Relaxed structures: R-3m Ti5Al2C3(0001) on P63mc AlN(0001)A

4 cells of Ti5Al2C3(0001) on 4 of AlN(0001)A, with [11-20] along [11-20]; the film is strained by +1.3% and +1.3% in the plane and −0.7% along its normal. The learned potential PET-MAD placed the film on the substrate, for up to three pairs of terminations. DFT then relaxed up to 6 Å on each side of the interface, with the rest of the substrate held and the rest of the film rigid, and the same atoms of each slab alone.

The interface (44 Al, 12 C, 36 N and 20 Ti atoms), relaxed in r2SCAN+rVV10:
112
Lattice="6.2031 0 0 -3.1016 5.3721 0 0 0 50.4" pbc="T T F"
N 1.55 0.866 6.847
N -0.026 3.592 6.846
N 3.122 3.594 6.844
Al -1.552 4.475 7.293
Al 0.213 1.912 7.38
Al 2.885 1.915 7.379
Al 1.548 4.227 7.379
N -0.023 1.776 9.234
N 3.123 1.777 9.233
N 1.55 4.501 9.233
N -1.551 4.476 9.262
Al 1.55 0.866 9.808
Al 4.651 0.894 9.834
Al -0.026 3.595 9.808
Al 3.126 3.595 9.808
N 1.551 0.895 11.705
N 4.652 0.895 11.705
N 0 3.581 11.705
N 3.102 3.581 11.705
Al 0 1.791 12.294
Al 3.102 1.791 12.294
Al -1.551 4.477 12.294
Al 1.551 4.477 12.294
N 0 1.791 14.191
N 3.102 1.791 14.191
N -1.551 4.477 14.191
N 1.551 4.477 14.191
Al 1.551 0.895 14.779
Al 4.652 0.895 14.779
Al 0 3.581 14.779
Al 3.102 3.581 14.779
N 1.551 0.895 16.677
N 4.652 0.895 16.677
N 0 3.581 16.677
N 3.102 3.581 16.677
Al 0 1.791 17.265
Al 3.102 1.791 17.265
Al -1.551 4.477 17.265
Al 1.551 4.477 17.265
N 0 1.791 19.163
N 3.102 1.791 19.163
N -1.551 4.477 19.163
N 1.551 4.477 19.163
Al 1.551 0.895 19.751
Al 4.652 0.895 19.751
Al 0 3.581 19.751
Al 3.102 3.581 19.751
N 1.551 0.895 21.649
N 4.652 0.895 21.649
N 0 3.581 21.649
N 3.102 3.581 21.649
Al 0 1.791 22.237
Al 3.102 1.791 22.237
Al -1.551 4.477 22.237
Al 1.551 4.477 22.237
N 0 1.79 24.149
N 3.101 1.797 24.131
N -1.557 4.472 24.131
N 1.557 4.472 24.132
Al 1.564 0.887 24.71
Al 4.639 0.887 24.711
Al 0 3.596 24.711
Al 3.102 3.58 24.745
N 1.569 0.883 26.6
N 4.633 0.882 26.601
N 0 3.602 26.601
N 3.102 3.58 26.677
Al 0 1.789 27.066
Al 3.101 1.772 27.277
Al -1.536 4.484 27.278
Al 1.537 4.483 27.276
N -0.002 1.788 28.879
Ti 1.482 0.931 29.869
Ti 4.718 0.931 29.866
Ti -0.001 3.501 29.866
Ti 3.098 3.58 29.908
C 1.566 2.692 31.007
C 4.634 2.693 31.007
C 3.1 5.35 31.007
C -0.002 5.369 30.991
Ti -0.002 1.788 32.303
Ti 3.1 1.77 32.252
Ti -1.537 4.482 32.252
Ti 1.535 4.482 32.253
C 1.548 0.893 33.561
C 4.65 0.894 33.564
C -0.003 3.578 33.564
C 3.1 3.578 33.571
Ti 1.549 2.683 34.63
Ti 4.65 2.683 34.63
Ti -0.002 5.369 34.63
Ti 3.099 5.369 34.63
Al -0.002 1.787 36.906
Al 3.099 1.787 36.906
Al -1.553 4.473 36.906
Al 1.549 4.473 36.906
Ti 1.549 2.682 39.144
Ti 4.651 2.682 39.144
Ti -0.002 5.368 39.144
Ti 3.1 5.368 39.144
C 1.549 0.891 40.278
C 4.651 0.891 40.278
C -0.001 3.578 40.278
C 3.1 3.578 40.278
Ti -0.001 1.787 41.428
Ti 3.1 1.787 41.428
Ti -1.552 4.473 41.428
Ti 1.549 4.473 41.428
Al -1.547 2.681 43.642
Al 1.554 2.681 43.642
Al -3.098 5.367 43.642
Al 0.004 5.367 43.642

The strained slab of R-3m Ti5Al2C3(0001) alone (8 Al, 12 C and 20 Ti atoms), relaxed in r2SCAN+rVV10:
40
Lattice="6.2031 0 0 -3.1016 5.3721 0 0 0 26.88" pbc="T T F"
Ti 1.546 0.887 6.596
Ti 4.648 0.887 6.596
Ti -0.004 3.573 6.596
Ti 3.097 3.573 6.596
C 1.548 2.677 7.593
C 4.65 2.677 7.592
C -0.003 5.363 7.592
C 3.099 5.363 7.592
Ti -0.003 1.781 8.921
Ti 3.099 1.781 8.921
Ti -1.553 4.467 8.921
Ti 1.548 4.468 8.921
C 1.547 0.887 10.194
C 4.649 0.887 10.194
C -0.004 3.573 10.194
C 3.098 3.573 10.194
Ti 1.547 2.677 11.254
Ti 4.649 2.677 11.254
Ti -0.003 5.363 11.254
Ti 3.098 5.363 11.254
Al -0.003 1.782 13.53
Al 3.098 1.782 13.53
Al -1.554 4.468 13.53
Al 1.547 4.468 13.53
Ti 1.548 2.676 15.768
Ti 4.65 2.676 15.768
Ti -0.003 5.362 15.768
Ti 3.099 5.362 15.768
C 1.548 0.886 16.901
C 4.65 0.886 16.901
C -0.002 3.572 16.901
C 3.099 3.572 16.901
Ti -0.003 1.781 18.052
Ti 3.099 1.781 18.052
Ti -1.553 4.468 18.052
Ti 1.548 4.468 18.052
Al 1.553 2.676 20.266
Al 4.655 2.676 20.266
Al 0.003 5.362 20.266
Al 3.104 5.362 20.266

The interface (44 Al, 12 C, 36 N and 20 Ti atoms), relaxed in r2SCAN+rVV10:
112
Lattice="6.2031 0 0 -3.1016 5.3721 0 0 0 50.4" pbc="T T F"
Al 4.652 2.683 6.881
N 4.652 1.018 7.722
N -0.111 3.517 7.725
N 3.21 3.516 7.724
N 1.548 0.893 7.966
Al 1.549 4.474 8.124
Al 0.085 1.739 8.482
Al 3.015 1.738 8.482
Al -1.552 4.575 8.482
N 1.549 4.475 10.139
N -0.009 1.795 10.346
N 3.11 1.794 10.346
N -1.552 4.465 10.346
Al 1.55 0.893 10.899
Al 4.651 0.88 10.882
Al 0.01 3.589 10.882
Al 3.088 3.586 10.88
N 1.551 0.895 12.776
N 4.652 0.895 12.776
N 0 3.581 12.776
N 3.102 3.581 12.776
Al 0 1.791 13.364
Al 3.102 1.791 13.364
Al -1.551 4.477 13.364
Al 1.551 4.477 13.364
N 0 1.791 15.262
N 3.102 1.791 15.262
N -1.551 4.477 15.262
N 1.551 4.477 15.262
Al 1.551 0.895 15.85
Al 4.652 0.895 15.85
Al 0 3.581 15.85
Al 3.102 3.581 15.85
N 1.551 0.895 17.748
N 4.652 0.895 17.748
N 0 3.581 17.748
N 3.102 3.581 17.748
Al 0 1.791 18.336
Al 3.102 1.791 18.336
Al -1.551 4.477 18.336
Al 1.551 4.477 18.336
N 0 1.791 20.234
N 3.102 1.791 20.234
N -1.551 4.477 20.234
N 1.551 4.477 20.234
Al 1.551 0.895 20.822
Al 4.652 0.895 20.822
Al 0 3.581 20.822
Al 3.102 3.581 20.822
N 1.551 0.895 22.719
N 4.652 0.895 22.719
N 0 3.581 22.719
N 3.102 3.581 22.719
Al -0.01 1.796 23.307
Al 3.111 1.796 23.307
Al -1.551 4.466 23.307
Al 1.551 4.477 23.302
N -0.013 1.798 25.213
N 3.114 1.798 25.213
N -1.551 4.462 25.213
N 1.551 4.477 25.184
Al 1.551 0.895 25.677
Al 4.653 0.855 25.837
Al 0.035 3.602 25.837
Al 3.067 3.602 25.836
N 1.551 0.895 27.567
N 4.652 0.906 27.717
N -0.009 3.576 27.717
N 3.111 3.576 27.717
Al 0.005 1.788 27.969
Al 3.097 1.788 27.967
Al -1.551 4.482 27.967
Ti 4.654 0.893 29.932
Ti 0.003 3.581 29.932
Ti 3.1 3.582 29.931
Ti 1.552 0.894 30.01
C -1.55 2.685 30.98
C 1.551 2.693 31.01
C 0.008 5.367 31.011
C 3.095 5.368 31.01
Ti -0.007 1.795 32.316
Ti 3.11 1.794 32.316
Ti -1.55 4.468 32.316
Ti 1.552 4.476 32.295
C 1.55 0.896 33.58
C 4.652 0.896 33.578
C -0.001 3.582 33.578
C 3.101 3.582 33.581
Ti 3.1 0.001 34.647
Ti 6.202 0.001 34.647
Ti 1.55 2.687 34.647
Ti 4.651 2.687 34.647
Al -0.001 1.791 36.923
Al 3.101 1.791 36.923
Al -1.552 4.477 36.923
Al 1.55 4.477 36.923
Ti 0 0 39.161
Ti 3.101 0 39.161
Ti 1.55 2.686 39.161
Ti 4.652 2.686 39.161
C 1.551 0.895 40.294
C 4.652 0.895 40.294
C 0 3.581 40.294
C 3.101 3.581 40.294
Ti 0 1.791 41.445
Ti 3.101 1.791 41.445
Ti -1.551 4.477 41.445
Ti 1.55 4.477 41.445
Al -1.546 2.685 43.658
Al 1.556 2.685 43.658
Al -3.097 5.371 43.658
Al 0.005 5.371 43.658

The interface (44 Al, 12 C, 36 N and 20 Ti atoms), relaxed in r2SCAN+rVV10:
112
Lattice="6.2031 0 0 -3.1016 5.3721 0 0 0 50.4" pbc="T T F"
N 1.55 0.866 6.94
N -0.026 3.592 6.94
N 3.122 3.594 6.937
Al -1.552 4.475 7.387
Al 0.213 1.912 7.473
Al 2.885 1.915 7.472
Al 1.548 4.227 7.472
N -0.023 1.776 9.328
N 3.123 1.777 9.326
N 1.55 4.501 9.326
N -1.551 4.476 9.356
Al 1.55 0.866 9.902
Al 4.651 0.894 9.927
Al -0.026 3.595 9.901
Al 3.126 3.595 9.902
N 1.551 0.895 11.799
N 4.652 0.895 11.799
N 0 3.581 11.799
N 3.102 3.581 11.799
Al 0 1.791 12.387
Al 3.102 1.791 12.387
Al -1.551 4.477 12.387
Al 1.551 4.477 12.387
N 0 1.791 14.284
N 3.102 1.791 14.284
N -1.551 4.477 14.284
N 1.551 4.477 14.284
Al 1.551 0.895 14.873
Al 4.652 0.895 14.873
Al 0 3.581 14.873
Al 3.102 3.581 14.873
N 1.551 0.895 16.77
N 4.652 0.895 16.77
N 0 3.581 16.77
N 3.102 3.581 16.77
Al 0 1.791 17.359
Al 3.102 1.791 17.359
Al -1.551 4.477 17.359
Al 1.551 4.477 17.359
N 0 1.791 19.256
N 3.102 1.791 19.256
N -1.551 4.477 19.256
N 1.551 4.477 19.256
Al 1.551 0.895 19.845
Al 4.652 0.895 19.845
Al 0 3.581 19.845
Al 3.102 3.581 19.845
N 1.551 0.895 21.742
N 4.652 0.895 21.742
N 0 3.581 21.742
N 3.102 3.581 21.742
Al 0 1.791 22.331
Al 3.102 1.791 22.331
Al -1.551 4.477 22.331
Al 1.551 4.477 22.331
N 0 1.791 24.228
N 3.101 1.789 24.234
N -1.55 4.477 24.234
N 1.549 4.478 24.234
Al 1.549 0.896 24.815
Al 4.655 0.897 24.814
Al 0 3.579 24.814
Al 3.101 3.581 24.813
N 1.543 0.9 26.72
N 4.662 0.901 26.718
N 0 3.571 26.718
N 3.1 3.581 26.715
Al 0 1.791 27.326
Al 3.103 1.772 27.333
Al -1.535 4.485 27.333
Al 1.534 4.487 27.329
N 0.001 1.793 29.223
Al 3.103 0.004 29.863
Al 1.593 2.717 29.881
Al 4.607 2.718 29.875
Al 3.1 5.324 29.881
Ti -0.003 1.796 32.08
Ti 3.1 1.796 32.103
Ti -1.552 4.482 32.103
Ti 1.552 4.48 32.104
C 1.544 0.904 33.241
C 4.656 0.904 33.243
C -0.002 3.58 33.243
C 3.102 3.586 33.242
Ti 0 0.007 34.372
Ti 3.1 0.005 34.367
Ti -1.551 2.69 34.372
Ti 1.549 2.689 34.372
Al 0 1.795 36.632
Al 3.101 1.795 36.632
Al -1.551 4.481 36.632
Al 1.551 4.481 36.632
Ti 0 0.004 38.908
Ti 3.101 0.004 38.908
Ti -1.551 2.69 38.908
Ti 1.55 2.69 38.908
C 1.551 0.9 39.968
C 4.652 0.9 39.968
C 0 3.586 39.968
C 3.101 3.586 39.968
Ti -0.002 1.794 41.23
Ti 3.099 1.794 41.23
Ti -1.553 4.48 41.23
Ti 1.549 4.48 41.23
C 0 0.004 42.559
C 3.101 0.004 42.559
C -1.551 2.69 42.559
C 1.551 2.69 42.559
Ti 1.549 0.9 43.543
Ti 4.651 0.9 43.543
Ti -0.002 3.586 43.543
Ti 3.1 3.586 43.543

The strained slab of R-3m Ti5Al2C3(0001) alone (8 Al, 12 C and 20 Ti atoms), relaxed in r2SCAN+rVV10:
40
Lattice="6.2031 0 0 -3.1016 5.3721 0 0 0 26.88" pbc="T T F"
Al -0.002 0.005 6.611
Al 3.1 0.005 6.611
Al -1.553 2.692 6.611
Al 1.55 2.692 6.611
Ti 0.003 1.793 8.815
Ti 3.105 1.793 8.815
Ti -1.548 4.479 8.815
Ti 1.554 4.479 8.815
C 1.552 0.899 9.967
C 4.653 0.899 9.967
C 0.001 3.585 9.967
C 3.103 3.585 9.967
Ti 0 0.004 11.09
Ti 3.102 0.004 11.09
Ti -1.551 2.69 11.09
Ti 1.551 2.69 11.09
Al 0.001 1.794 13.353
Al 3.103 1.794 13.353
Al -1.55 4.48 13.353
Al 1.552 4.48 13.353
Ti 0.001 0.003 15.629
Ti 3.103 0.003 15.629
Ti -1.55 2.689 15.629
Ti 1.552 2.689 15.629
C 1.552 0.898 16.689
C 4.654 0.898 16.689
C 0.001 3.584 16.689
C 3.103 3.584 16.689
Ti -0.001 1.793 17.951
Ti 3.101 1.793 17.951
Ti -1.552 4.479 17.951
Ti 1.55 4.479 17.951
C 0.001 0.003 19.28
C 3.103 0.003 19.28
C -1.55 2.689 19.28
C 1.552 2.689 19.28
Ti 1.55 0.898 20.264
Ti 4.652 0.898 20.264
Ti -0.001 3.584 20.264
Ti 3.101 3.584 20.264
